Relaxed structures from a DFT study of a Si dangling bond (backed by two Si and one O) near the interface of SiO2 on Si(001) under 1.5% biaxial compression

They can include metastable forms and reference structures, such as a clean host or a free molecule. Learned potentials proposed many of the starting structures, and made any amorphous part.

A periodic cell (H5O69Si133, net moment 1 μB), relaxed in HSE06:
207
Lattice="10.7253 0 0 0 10.7253 0 0.5164 0.1638 30.357" pbc="T T T"
O 2.787 8.03 0.177
O 8.194 2.653 0.267
Si 4.291 4.023 0.635
Si 1.629 6.96 0.638
Si 3.908 9.132 0.66
Si 1.429 1.311 0.799
Si 7.141 1.51 0.798
Si 9.322 3.709 0.821
Si 7.397 7.273 0.797
Si 9.071 9.002 0.832
Si 2.781 5.314 1.901
Si 8.234 5.423 2
Si 0.125 8.062 2.046
Si 5.531 8.059 1.989
Si 5.571 2.705 2.064
Si 2.824 10.688 2.05
Si 0.081 2.575 2.183
Si 8.182 10.687 2.177
Si 4.178 6.64 3.315
Si 4.18 1.341 3.389
Si 1.482 4.012 3.383
Si 6.885 4.082 3.417
Si 9.585 6.668 3.444
Si 1.467 9.384 3.438
Si 6.748 9.403 3.479
Si 9.518 1.256 3.567
Si 2.838 7.993 4.723
Si 5.461 0.026 4.844
Si 2.827 2.677 4.759
Si 8.176 2.692 4.809
Si 0.177 5.332 4.814
Si 5.494 5.363 4.777
Si 8.169 8.027 4.761
Si 0.164 10.674 4.88
Si 4.164 4.014 6.15
Si 1.496 1.343 6.174
Si 6.832 1.362 6.186
Si 9.539 4 6.176
Si 1.518 6.688 6.158
Si 6.837 6.702 6.159
Si 9.501 9.341 6.184
Si 4.123 9.356 6.151
Si 5.494 2.693 7.544
Si 8.183 5.347 7.52
Si 2.838 5.352 7.541
Si 0.144 8.01 7.523
Si 5.489 8.045 7.528
Si 2.807 10.705 7.536
Si 8.177 10.723 7.537
Si 0.143 2.66 7.552
Si 4.147 1.34 8.884
Si 9.515 1.327 8.931
Si 1.493 4.004 8.905
Si 6.85 4.02 8.916
Si 4.167 6.702 8.926
Si 9.535 6.672 8.892
Si 1.457 9.367 8.906
Si 6.818 9.396 8.904
Si 8.172 8.019 10.223
Si 2.835 2.673 10.278
Si 8.172 2.676 10.306
Si 10.873 5.331 10.265
Si 5.52 5.36 10.288
Si 2.805 8.046 10.288
Si 10.857 10.702 10.291
Si 5.475 10.756 10.265
Si 1.498 1.325 11.638
Si 1.485 6.656 11.646
Si 6.867 6.704 11.649
Si 9.478 9.344 11.613
Si 4.135 9.433 11.64
Si 6.776 1.367 11.676
Si 4.184 4.015 11.659
Si 9.541 4.017 11.664
Si 5.506 8.09 12.945
Si 8.09 10.663 12.95
Si 10.898 2.661 12.997
Si 2.874 5.357 13.033
Si 8.203 5.362 13.041
Si 10.79 7.956 12.956
Si 5.477 2.723 13.122
Si 2.815 10.753 13.07
Si 9.452 1.287 14.216
Si 1.411 9.289 14.255
Si 1.547 3.981 14.379
Si 4.233 6.78 14.353
Si 6.782 9.368 14.414
Si 4.135 1.373 14.522
Si 6.864 4.099 14.477
Si 9.509 6.687 14.467
Si 10.727 10.582 15.539
Si 8.237 2.632 15.677
Si 10.936 5.318 15.725
Si 2.781 8.058 15.657
Si 5.704 5.678 15.814
Si 8.131 8.051 15.812
Si 5.488 10.726 15.837
Si 3.001 2.905 15.919
O 1.063 0.86 16.279
Si 9.942 3.61 16.923
Si 4.173 4.543 17.023
Si 1.771 6.473 17.032
Si 7.14 1.135 17.093
Si 3.916 9.494 17.07
Si 9.273 9.599 17.069
Si 0.799 1.985 17.413
O 2.316 2.568 17.429
Si 6.807 7.024 17.463
O 2.982 5.526 17.574
O 8.219 10.738 17.6
H 2.996 10.433 17.764
O 4.948 3.962 18.325
H 9.53 4.002 18.278
O 6.638 1.947 18.413
O 1.098 7.122 18.357
O 9.848 8.863 18.412
Si 5.26 8.413 18.596
O 10.969 1.228 18.729
Si 6.213 3.345 19.093
O 7.469 4.371 19.141
Si 10.493 7.564 19.135
O 9.454 6.318 19.151
Si 7.881 5.934 19.347
O 5.855 9.693 19.457
O 4.653 7.396 19.743
Si 10.7 1.252 20.316
O 5.736 3.084 20.595
O 10.928 7.999 20.625
O 9.127 1.191 20.73
O 0.595 2.622 20.857
O 7.622 6.26 20.931
Si 5.501 10.268 20.934
O 0.675 10.643 20.913
O 4.497 0.802 20.964
O 3.16 3.009 21.248
Si 4.453 7.545 21.349
Si 4.598 2.341 21.453
Si 10.765 9.303 21.559
O 6.865 10.765 21.612
O 1.435 4.923 21.743
O 2.939 7.147 21.721
Si 8.43 0.234 21.846
Si 1.677 3.313 21.817
O 4.783 9.075 21.758
O 9.173 9.527 21.772
O 5.426 6.583 22.193
Si 6.928 6.038 22.384
Si 2.238 6.01 22.622
O 6.903 4.484 22.845
O 5.099 2.496 22.986
O 0.76 9.085 22.971
O 8.629 0.849 23.319
O 1.429 2.693 23.284
O 3.382 5.178 23.402
O 7.631 6.877 23.58
Si 6.111 3.453 23.815
O 1.307 6.665 23.754
H 1.87 3.065 24.051
Si 0.65 8.064 24.207
O 7.116 2.519 24.648
O 9.853 7.769 24.571
Si 7.955 1.149 24.746
O 5.279 4.309 24.908
Si 3.842 5.028 24.931
Si 8.442 7.14 24.954
O 6.996 10.639 25.198
O 1.384 8.709 25.465
O 2.706 4.077 25.591
O 3.939 6.458 25.649
O 9.151 1.364 25.802
O 8.617 5.746 25.768
O 7.749 8.215 25.945
O 5.255 8.726 26.067
Si 6.713 9.419 26.226
H 2.88 10.561 26.288
O 0.686 2.653 26.426
Si 2.1 9.401 26.728
Si 4.381 7.544 26.76
Si 9.931 2.205 26.924
Si 1.967 3.501 26.9
O 9.124 3.568 27.25
Si 8.795 5.152 27.262
O 3.076 8.265 27.375
O 2.987 2.52 27.671
O 6.823 10.026 27.73
O 5.143 4.071 27.755
O 0.987 9.871 27.795
O 1.592 4.739 27.858
O 5.204 6.744 27.904
O 9.999 5.964 28.006
O 5.261 1.405 28.13
O 7.429 5.356 28.086
O 10.1 1.229 28.202
Si 4.417 2.753 28.37
Si 5.865 5.365 28.431
Si 6.063 0.192 28.845
Si 0.55 5.447 28.865
Si 10.912 10.733 28.89
O 1.334 6.612 29.658
H 7.62 7.189 29.726
O 9.912 9.733 29.673
O 5.033 9.979 29.662
O 7.124 0.859 29.849
O 4.188 3.073 29.943
O 10.732 4.345 29.903
O 1.222 0.623 29.963
O 5.66 5.235 30.039

A periodic cell (H5O69Si133, charge -1), relaxed in HSE06:
207
Lattice="10.7253 0 0 0 10.7253 0 0.5164 0.1638 30.357" pbc="T T T"
O 2.803 8.009 0.191
O 8.214 2.641 0.285
Si 4.25 3.996 0.668
Si 1.632 6.957 0.666
Si 3.917 9.114 0.697
Si 7.161 1.498 0.818
Si 9.363 3.675 0.848
Si 7.44 7.279 0.793
Si 9.136 9.034 0.853
Si 0.758 0.525 1.068
Si 2.789 5.32 1.941
Si 8.265 5.41 2.005
Si 5.564 8.047 2.004
Si 2.812 10.7 2.021
Si 0.173 2.529 2.132
Si 5.573 2.69 2.071
Si 0.147 8.08 2.077
Si 8.228 10.689 2.194
Si 4.203 6.642 3.337
Si 4.183 1.312 3.377
Si 1.482 3.996 3.385
Si 6.902 4.072 3.415
Si 9.614 6.65 3.454
Si 1.529 9.364 3.45
Si 6.77 9.408 3.484
Si 9.553 1.297 3.553
Si 2.842 2.664 4.751
Si 8.19 2.686 4.823
Si 0.194 5.315 4.829
Si 5.515 5.35 4.781
Si 2.863 7.976 4.766
Si 8.192 8.019 4.758
Si 0.182 10.669 4.847
Si 5.472 10.744 4.848
Si 4.178 3.999 6.147
Si 1.507 1.327 6.166
Si 6.844 1.35 6.191
Si 9.553 3.994 6.19
Si 1.532 6.667 6.177
Si 6.858 6.695 6.158
Si 9.527 9.341 6.173
Si 4.149 9.35 6.17
Si 5.508 2.682 7.547
Si 2.855 5.331 7.55
Si 8.2 5.344 7.527
Si 0.161 8.007 7.522
Si 5.513 8.036 7.535
Si 2.818 10.7 7.54
Si 8.198 10.712 7.534
Si 0.159 2.644 7.553
Si 4.159 1.333 8.888
Si 9.531 1.315 8.932
Si 1.507 3.986 8.909
Si 6.863 4.012 8.916
Si 4.183 6.691 8.927
Si 9.551 6.671 8.894
Si 1.471 9.361 8.908
Si 6.842 9.387 8.907
Si 8.19 8.014 10.23
Si 2.848 2.661 10.286
Si 8.186 2.666 10.305
Si 10.887 5.323 10.261
Si 5.534 5.351 10.291
Si 2.819 8.036 10.287
Si 5.49 10.747 10.262
Si 10.871 10.693 10.293
Si 1.51 1.314 11.644
Si 1.499 6.646 11.645
Si 9.493 9.338 11.618
Si 4.148 9.425 11.638
Si 6.789 1.359 11.675
Si 4.197 4.006 11.662
Si 9.554 4.009 11.661
Si 6.881 6.696 11.651
Si 5.516 8.082 12.945
Si 10.909 2.654 12.997
Si 2.886 5.348 13.034
Si 8.216 5.352 13.041
Si 10.803 7.945 12.956
Si 8.101 10.656 12.953
Si 5.489 2.714 13.123
Si 2.828 10.742 13.072
Si 9.462 1.282 14.217
Si 1.421 9.28 14.254
Si 1.556 3.973 14.38
Si 4.242 6.774 14.353
Si 6.79 9.361 14.414
Si 4.146 1.364 14.523
Si 6.875 4.091 14.477
Si 9.52 6.678 14.467
Si 10.736 10.574 15.535
Si 8.245 2.624 15.679
Si 10.945 5.31 15.726
Si 2.786 8.047 15.658
Si 5.713 5.67 15.812
Si 8.139 8.042 15.81
Si 5.496 10.717 15.841
Si 3.01 2.896 15.919
O 1.074 0.846 16.283
Si 9.951 3.603 16.923
Si 4.183 4.535 17.018
Si 1.779 6.462 17.034
Si 7.149 1.125 17.094
Si 3.921 9.482 17.069
Si 9.281 9.59 17.062
Si 0.806 1.977 17.408
O 2.324 2.558 17.43
Si 6.814 7.016 17.463
O 2.993 5.517 17.578
O 8.229 10.728 17.603
H 3.007 10.419 17.773
O 4.959 3.951 18.319
H 9.547 3.992 18.282
O 6.651 1.937 18.418
O 1.104 7.104 18.364
O 9.859 8.852 18.404
Si 5.264 8.4 18.591
O 10.97 1.223 18.723
Si 6.223 3.337 19.09
O 7.478 4.363 19.143
Si 10.497 7.553 19.131
O 9.455 6.31 19.157
Si 7.881 5.928 19.352
O 5.85 9.69 19.446
O 4.67 7.387 19.75
Si 10.69 1.252 20.307
O 5.739 3.083 20.591
O 10.924 7.995 20.622
O 9.115 1.197 20.715
O 4.481 0.81 20.937
O 0.583 2.621 20.851
O 7.617 6.251 20.937
Si 5.485 10.276 20.915
O 0.658 10.641 20.907
O 3.151 3.012 21.21
Si 4.587 2.346 21.434
Si 4.456 7.552 21.353
Si 10.741 9.301 21.547
O 6.846 10.78 21.59
O 1.44 4.925 21.71
O 2.942 7.149 21.714
O 4.763 9.092 21.744
O 9.145 9.525 21.736
Si 8.411 0.237 21.826
Si 1.675 3.316 21.798
O 5.437 6.618 22.217
Si 6.933 6.048 22.399
Si 2.229 6.01 22.604
O 6.876 4.494 22.854
O 5.066 2.507 22.971
O 0.719 9.091 22.965
O 8.604 0.84 23.3
O 1.44 2.703 23.267
O 3.366 5.189 23.401
O 7.667 6.876 23.583
O 1.258 6.655 23.703
Si 6.076 3.456 23.814
H 1.859 3.084 24.043
Si 0.649 8.062 24.198
O 7.08 2.506 24.624
O 9.866 7.785 24.63
Si 7.928 1.142 24.73
O 5.245 4.3 24.911
Si 3.811 5.028 24.939
Si 8.446 7.148 24.981
O 6.973 10.631 25.185
O 1.476 8.689 25.398
O 2.665 4.081 25.578
O 3.92 6.457 25.655
O 9.135 1.387 25.755
O 8.604 5.754 25.791
O 7.734 8.227 25.949
O 5.243 8.711 26.09
Si 6.693 9.426 26.239
H 2.898 10.555 26.307
O 0.655 2.662 26.42
Si 2.103 9.392 26.707
Si 4.364 7.529 26.784
Si 9.899 2.204 26.91
Si 1.937 3.505 26.903
O 9.091 3.564 27.242
Si 8.773 5.148 27.288
O 3.058 8.258 27.389
O 2.959 2.518 27.652
O 0.907 9.841 27.68
O 6.807 10.059 27.724
O 5.109 4.035 27.796
O 1.571 4.755 27.846
O 5.174 6.711 27.918
O 9.978 5.956 28.03
O 10.03 1.189 28.149
O 7.395 5.337 28.09
O 5.204 1.389 28.204
Si 4.351 2.735 28.427
Si 5.834 5.333 28.46
Si 10.922 10.734 28.824
Si 6.054 0.186 28.881
Si 0.542 5.445 28.885
O 1.319 0.717 29.744
O 1.335 6.601 29.68
H 7.588 7.143 29.748
O 9.971 9.735 29.674
O 5.07 9.927 29.689
O 7.133 0.86 29.859
O 10.731 4.329 29.901
O 4.074 3.074 29.986
O 5.63 5.198 30.062

A periodic cell (H5O69Si133, net moment 1 μB), relaxed in HSE06:
207
Lattice="10.7253 0 0 0 10.7253 0 0.5164 0.1638 30.357" pbc="T T T"
O 2.796 8.005 0.174
O 8.204 2.641 0.263
Si 1.628 6.948 0.644
Si 4.248 4 0.653
Si 3.931 9.088 0.661
Si 7.146 1.501 0.796
Si 9.333 3.696 0.81
Si 7.434 7.277 0.79
Si 9.114 9.025 0.845
Si 1 0.791 1.069
Si 2.785 5.32 1.926
Si 8.257 5.418 1.995
Si 5.561 8.042 1.995
Si 5.573 2.698 2.056
Si 0.148 8.066 2.063
Si 2.872 10.647 2.061
Si 0.098 2.59 2.182
Si 8.203 10.696 2.185
Si 4.197 6.638 3.33
Si 4.196 1.336 3.392
Si 1.498 4.011 3.398
Si 6.896 4.076 3.409
Si 9.603 6.659 3.449
Si 1.505 9.36 3.462
Si 6.765 9.403 3.481
Si 9.53 1.274 3.574
Si 2.839 2.665 4.766
Si 8.179 2.692 4.822
Si 0.186 5.324 4.827
Si 5.511 5.353 4.78
Si 2.862 7.975 4.758
Si 8.184 8.02 4.762
Si 0.179 10.67 4.87
Si 5.473 10.743 4.85
Si 1.505 1.331 6.18
Si 6.841 1.354 6.194
Si 4.178 4.005 6.153
Si 9.546 3.997 6.188
Si 1.53 6.672 6.175
Si 6.851 6.695 6.162
Si 9.518 9.337 6.181
Si 4.142 9.351 6.168
Si 8.194 5.344 7.529
Si 0.157 8.006 7.527
Si 5.507 8.037 7.537
Si 2.818 10.698 7.544
Si 8.192 10.714 7.538
Si 0.153 2.652 7.557
Si 5.505 2.684 7.551
Si 2.852 5.337 7.552
Si 4.158 1.334 8.892
Si 9.527 1.319 8.935
Si 1.504 3.992 8.912
Si 6.86 4.014 8.921
Si 4.18 6.694 8.931
Si 9.547 6.669 8.898
Si 1.468 9.36 8.912
Si 6.835 9.389 8.91
Si 8.185 8.014 10.231
Si 2.845 2.664 10.287
Si 8.183 2.668 10.31
Si 10.884 5.325 10.268
Si 5.531 5.353 10.294
Si 2.816 8.038 10.292
Si 5.487 10.748 10.268
Si 10.868 10.695 10.296
Si 1.508 1.317 11.644
Si 1.496 6.648 11.649
Si 9.49 9.338 11.619
Si 4.146 9.426 11.643
Si 6.786 1.361 11.679
Si 4.194 4.008 11.664
Si 9.551 4.01 11.666
Si 6.878 6.698 11.654
Si 5.515 8.083 12.948
Si 10.908 2.654 13.001
Si 2.883 5.35 13.037
Si 8.213 5.354 13.045
Si 10.8 7.948 12.959
Si 8.098 10.656 12.953
Si 5.487 2.716 13.126
Si 2.826 10.745 13.074
Si 9.46 1.28 14.218
Si 1.421 9.282 14.257
Si 1.555 3.974 14.383
Si 4.242 6.773 14.355
Si 6.79 9.361 14.417
Si 4.145 1.366 14.524
Si 6.874 4.092 14.48
Si 9.518 6.68 14.47
Si 10.736 10.576 15.539
Si 8.247 2.625 15.679
Si 10.944 5.311 15.728
Si 2.788 8.05 15.658
Si 5.713 5.671 15.815
Si 8.141 8.045 15.813
Si 5.496 10.719 15.84
Si 3.01 2.896 15.922
O 1.073 0.857 16.273
Si 9.951 3.603 16.926
Si 4.182 4.536 17.024
Si 1.779 6.465 17.034
Si 7.149 1.128 17.095
Si 3.921 9.488 17.069
Si 9.283 9.594 17.069
Si 0.807 1.978 17.411
O 2.325 2.56 17.431
Si 6.815 7.019 17.465
O 2.99 5.518 17.576
O 8.227 10.73 17.601
H 3.002 10.428 17.762
O 4.957 3.955 18.325
H 9.537 3.994 18.281
O 6.649 1.941 18.415
O 1.105 7.112 18.36
O 9.857 8.855 18.41
Si 5.264 8.406 18.592
O 10.973 1.213 18.721
Si 6.222 3.339 19.094
O 7.476 4.366 19.146
Si 10.499 7.554 19.134
O 9.459 6.309 19.153
Si 7.885 5.93 19.351
O 5.854 9.69 19.452
O 4.661 7.389 19.74
Si 10.698 1.244 20.307
O 5.742 3.078 20.595
O 10.929 7.99 20.625
O 9.122 1.185 20.716
O 0.591 2.616 20.844
O 7.624 6.26 20.934
Si 5.494 10.268 20.926
O 0.67 10.636 20.91
O 4.49 0.802 20.954
O 3.158 3.01 21.225
Si 4.452 7.544 21.344
Si 4.594 2.341 21.444
Si 10.756 9.297 21.553
O 6.857 10.765 21.604
O 1.434 4.915 21.733
O 2.939 7.139 21.709
O 4.771 9.078 21.748
Si 8.422 0.23 21.831
Si 1.677 3.306 21.801
O 9.162 9.52 21.757
O 5.429 6.595 22.198
Si 6.929 6.044 22.387
Si 2.238 6.002 22.609
O 6.892 4.49 22.846
O 5.083 2.502 22.98
O 0.742 9.081 22.969
O 8.621 0.844 23.304
O 1.437 2.677 23.265
O 3.384 5.176 23.395
O 7.635 6.88 23.584
O 1.299 6.655 23.736
Si 6.097 3.455 23.81
H 1.871 3.047 24.037
Si 0.651 8.053 24.199
O 7.104 2.515 24.632
O 9.862 7.753 24.592
Si 7.938 1.143 24.727
O 5.27 4.304 24.913
Si 3.832 5.022 24.927
Si 8.439 7.144 24.964
O 6.973 10.635 25.174
O 1.412 8.696 25.44
O 2.694 4.068 25.577
O 3.927 6.45 25.65
O 9.132 1.362 25.783
O 8.589 5.752 25.788
O 7.755 8.233 25.945
O 5.256 8.705 26.072
Si 6.702 9.425 26.217
H 2.905 10.552 26.265
O 0.657 2.667 26.397
Si 2.114 9.398 26.703
Si 4.374 7.529 26.765
Si 9.908 2.208 26.901
Si 1.94 3.505 26.884
O 9.098 3.564 27.242
Si 8.764 5.146 27.276
O 3.074 8.264 27.377
O 2.937 2.516 27.669
O 0.983 9.878 27.745
O 6.807 10.057 27.711
O 5.094 4.04 27.797
O 1.565 4.758 27.825
O 5.181 6.718 27.913
O 9.963 5.957 28.034
O 7.394 5.324 28.098
O 10.079 1.224 28.171
O 5.198 1.394 28.197
Si 4.341 2.737 28.419
Si 5.83 5.336 28.448
Si 10.947 10.764 28.845
Si 6.051 0.186 28.855
Si 0.537 5.443 28.862
O 1.325 6.598 29.668
H 7.629 7.179 29.726
O 9.998 9.776 29.703
O 5.06 9.931 29.669
O 1.322 0.744 29.815
O 7.127 0.85 29.848
O 10.747 4.321 29.892
O 4.067 3.066 29.987
O 5.625 5.205 30.055
